Relaxed structures: TiPt2Ga

One point defect at a time was put into TiPt2Ga: Ga-on-Ti antisite; Ga vacancy; Ti-on-Pt antisite. The perfect cell has 32 atoms. Its lattice was held, and the atoms relaxed.

TiPt2Ga (Pmmn), relaxed in r2SCAN:
{"group": "Pmmn", "origin": 2, "cell": {"a": 4.62, "b": 5.514, "c": 4.715}, "sites": [["Ga", "2b", 0.25, 0.75, 0.3024], ["Pt", "4e", 0.25, 0.5012, 0.8066], ["Ti", "2a", 0.25, 0.25, 0.3123]]}

TiPt2Ga (Pmmn), relaxed in PBEsol:
{"group": "Pmmn", "origin": 2, "cell": {"a": 4.587, "b": 5.48, "c": 4.702}, "sites": [["Ga", "2b", 0.25, 0.75, 0.3073], ["Pt", "4e", 0.25, 0.5011, 0.8103], ["Ti", "2a", 0.25, 0.25, 0.3163]]}

A neutral Ga-on-Ti antisite in TiPt2Ga (Pmmn), 32-atom cell, relaxed in r2SCAN:
{"group": "Imm2", "cell": {"a": 9.24, "b": 11.029, "c": 9.429}, "sites": [["Ga", "2b", 0, 0.5, 0.8986], ["Ga", "4c", 0.2484, 0.5, 0.0997], ["Ga", "4c", 0.2495, 0, 0.098], ["Ga", "4d", 0, 0.2487, 0.9022], ["Ga", "4d", 0, 0.2502, 0.3993], ["Pt", "4d", 0, 0.1241, 0.1536], ["Pt", "4d", 0, 0.1262, 0.6543], ["Pt", "4d", 0, 0.373, 0.1503], ["Pt", "4d", 0, 0.3745, 0.6514], ["Pt", "8e", 0.2489, 0.3759, 0.3466], ["Pt", "8e", 0.25, 0.1251, 0.3496], ["Ti", "2a", 0, 0, 0.4104], ["Ti", "2a", 0, 0, 0.9046], ["Ti", "2b", 0, 0.5, 0.4047], ["Ti", "8e", 0.2492, 0.2507, 0.5947]]}

A neutral Ga-on-Ti antisite in TiPt2Ga (Pmmn), 32-atom cell, relaxed in PBEsol:
{"group": "Imm2", "cell": {"a": 9.175, "b": 10.959, "c": 9.403}, "sites": [["Ga", "2b", 0, 0.5, 0.8998], ["Ga", "4c", 0.2485, 0.5, 0.0974], ["Ga", "4c", 0.2499, 0, 0.096], ["Ga", "4d", 0, 0.2479, 0.9048], ["Ga", "4d", 0, 0.2502, 0.4019], ["Pt", "4d", 0, 0.1241, 0.1561], ["Pt", "4d", 0, 0.1262, 0.6562], ["Pt", "4d", 0, 0.373, 0.152], ["Pt", "4d", 0, 0.3744, 0.6531], ["Pt", "8e", 0.2487, 0.376, 0.3448], ["Pt", "8e", 0.2499, 0.3747, 0.8474], ["Ti", "2a", 0, 0, 0.4125], ["Ti", "2a", 0, 0, 0.907], ["Ti", "2b", 0, 0.5, 0.4068], ["Ti", "8e", 0.2493, 0.2506, 0.5925]]}

A neutral Ga vacancy in TiPt2Ga (Pmmn), 32-atom cell, relaxed in r2SCAN:
{"group": "Imm2", "cell": {"a": 9.24, "b": 11.029, "c": 9.429}, "sites": [["Ga", "2a", 0, 0, 0.4029], ["Ga", "2b", 0, 0.5, 0.4025], ["Ga", "2b", 0, 0.5, 0.9029], ["Ga", "8e", 0.2498, 0.249, 0.0971], ["Pt", "4d", 0, 0.123, 0.6583], ["Pt", "4d", 0, 0.1249, 0.1596], ["Pt", "4d", 0, 0.3749, 0.1509], ["Pt", "4d", 0, 0.376, 0.6527], ["Pt", "8e", 0.2451, 0.3744, 0.8475], ["Pt", "8e", 0.2493, 0.1253, 0.843], ["Ti", "4c", 0.2374, 0, 0.082], ["Ti", "4c", 0.2464, 0, 0.5916], ["Ti", "4d", 0, 0.232, 0.9107], ["Ti", "4d", 0, 0.2507, 0.413]]}

A neutral Ga vacancy in TiPt2Ga (Pmmn), 32-atom cell, relaxed in PBEsol:
{"group": "Imm2", "cell": {"a": 9.175, "b": 10.959, "c": 9.403}, "sites": [["Ga", "2a", 0, 0, 0.4052], ["Ga", "2b", 0, 0.5, 0.4046], ["Ga", "2b", 0, 0.5, 0.9047], ["Ga", "8e", 0.25, 0.251, 0.5953], ["Pt", "4d", 0, 0.123, 0.6599], ["Pt", "4d", 0, 0.1247, 0.1606], ["Pt", "4d", 0, 0.375, 0.1523], ["Pt", "4d", 0, 0.3761, 0.6545], ["Pt", "8e", 0.2454, 0.3743, 0.846], ["Pt", "8e", 0.2491, 0.1252, 0.8417], ["Ti", "4c", 0.2377, 0, 0.0809], ["Ti", "4c", 0.2465, 0, 0.59], ["Ti", "4d", 0, 0.2321, 0.9124], ["Ti", "4d", 0, 0.2507, 0.4142]]}

A neutral Ti-on-Pt antisite in TiPt2Ga (Pmmn), 32-atom cell, relaxed in r2SCAN:
32
Lattice="-4.6199 -5.5145 -4.7146 4.6199 5.5145 -4.7146 4.6199 -5.5145 4.7146" pbc="T T T"
Ti 0.028 0.03 -7.935
Ti -2.31 -2.832 -6.317
Ti 2.31 -2.797 -6.197
Ga 2.31 -0.064 -6.162
Ti 2.31 2.684 -6.196
Pt -0.022 -4.076 -5.6
Pt -0.073 -1.329 -5.593
Pt 2.31 1.325 -3.853
Pt 2.31 -4.171 -3.813
Pt -2.31 -4.11 -3.811
Pt 2.31 -1.408 -3.821
Ga 4.656 2.808 -3.282
Ti -0.028 -5.484 -3.221
Ga 0.019 -2.723 -3.246
Ga 4.601 -2.723 -3.246
Ti 0.097 0.073 -3.195
Ti 4.523 0.073 -3.195
Ga 2.31 -5.539 -1.527
Ti 2.31 -2.808 -1.445
Ga 2.31 -0.061 -1.374
Ga 6.93 -0.021 -1.44
Pt 0.022 -9.591 -0.885
Pt 0.073 -6.843 -0.879
Pt 0.01 -4.089 -0.868
Pt 4.61 -4.089 -0.868
Pt -0.032 -1.334 -0.914
Pt 4.652 -1.334 -0.914
Ti 2.31 -6.906 0.817
Pt 2.31 -4.308 0.904
Pt 2.31 -1.425 0.898
Pt 6.93 -1.422 0.881
Ga 4.583 -2.706 1.433

A neutral Ti-on-Pt antisite in TiPt2Ga (Pmmn), 32-atom cell, relaxed in PBEsol:
32
Lattice="-4.5873 -5.4796 -4.7017 4.5873 5.4796 -4.7017 4.5873 -5.4796 4.7017" pbc="T T T"
Ti 0.024 0.024 -7.897
Ti -2.294 -2.807 -6.302
Ti 2.294 -2.775 -6.196
Ga 2.294 -0.054 -6.163
Ti 2.294 2.682 -6.207
Pt -0.022 -4.056 -5.568
Pt -0.063 -1.325 -5.567
Pt 2.294 1.324 -3.853
Pt -2.294 -4.1 -3.805
Pt 2.294 -4.139 -3.822
Pt 2.294 -1.393 -3.825
Ti -0.024 -5.456 -3.195
Ga 0.017 -2.71 -3.219
Ga 4.57 -2.71 -3.219
Ti 0.083 0.065 -3.173
Ti 4.504 0.065 -3.173
Ga 4.618 2.784 -3.249
Ga 2.294 -5.498 -1.531
Ti 2.294 -2.786 -1.462
Ga 6.881 -0.02 -1.463
Ga 2.294 -0.055 -1.403
Pt 0.022 -9.536 -0.867
Pt 0.063 -6.805 -0.865
Pt 0.006 -4.066 -0.852
Pt 4.581 -4.066 -0.852
Pt -0.021 -1.33 -0.887
Pt 4.608 -1.33 -0.887
Ti 2.294 -6.871 0.791
Pt 2.294 -4.259 0.885
Pt 2.294 -1.413 0.881
Pt 6.881 -1.403 0.863
Ga 4.557 -2.696 1.453
